Relaxed structures: Fm-3m LiCl(100) on Pmc21 ScAlN2(010) [wurtzite (10-10)]

4 cells of LiCl(100) on 3 of ScAlN2(010), with [001] along [001]; the film is strained by −2.0% and −2.9% in the plane and +1.9% along its normal. The learned potential PET-MAD placed the film on the substrate, for up to three pairs of terminations. DFT then relaxed up to 6 Å on each side of the interface, with the rest of the substrate held and the rest of the film rigid, and the same atoms of each slab alone.

The strained slab of Fm-3m LiCl(100) alone (32 Cl and 32 Li atoms), relaxed in r2SCAN+rVV10:
64
Lattice="0 4.9339 0 -9.9652 0 0 0 0 32" pbc="T T F"
Cl -7.4 0.258 6.917
Cl -2.413 0.256 6.912
Cl -9.886 2.725 6.927
Cl -4.903 2.727 6.911
Li -9.89 0.262 7.115
Li -4.908 0.263 7.122
Li -7.393 2.728 7.114
Li -2.417 2.727 7.114
Li -7.396 0.26 9.465
Li -2.414 0.259 9.471
Li -9.887 2.729 9.479
Li -4.904 2.727 9.484
Cl -9.888 0.261 9.557
Cl -4.906 0.258 9.562
Cl -7.396 2.725 9.56
Cl -2.411 2.725 9.561
Li -9.888 0.26 12.121
Cl -7.397 0.26 12.121
Li -4.905 0.26 12.121
Cl -2.414 0.26 12.121
Cl -9.888 2.727 12.121
Li -7.397 2.727 12.121
Cl -4.905 2.727 12.121
Li -2.414 2.727 12.121
Cl -9.888 0.26 14.711
Li -7.397 0.26 14.711
Cl -4.905 0.26 14.711
Li -2.414 0.26 14.711
Li -9.888 2.727 14.711
Cl -7.397 2.727 14.711
Li -4.905 2.727 14.711
Cl -2.414 2.727 14.711
Li -9.888 0.26 17.301
Cl -7.397 0.26 17.301
Li -4.905 0.26 17.301
Cl -2.414 0.26 17.301
Cl -9.888 2.727 17.301
Li -7.397 2.727 17.301
Cl -4.905 2.727 17.301
Li -2.414 2.727 17.301
Cl -9.888 0.26 19.891
Li -7.397 0.26 19.891
Cl -4.905 0.26 19.891
Li -2.414 0.26 19.891
Li -9.888 2.727 19.891
Cl -7.397 2.727 19.891
Li -4.905 2.727 19.891
Cl -2.414 2.727 19.891
Li -9.881 0.263 22.518
Cl -7.396 0.259 22.451
Li -4.898 0.263 22.518
Cl -2.414 0.259 22.451
Cl -9.888 2.726 22.451
Li -7.39 2.73 22.518
Cl -4.905 2.726 22.451
Li -2.407 2.73 22.518
Li -7.394 0.262 24.903
Li -2.411 0.262 24.903
Li -9.885 2.729 24.903
Li -4.903 2.729 24.903
Cl -9.885 0.259 25.089
Cl -4.903 0.259 25.089
Cl -7.394 2.726 25.089
Cl -2.411 2.726 25.089
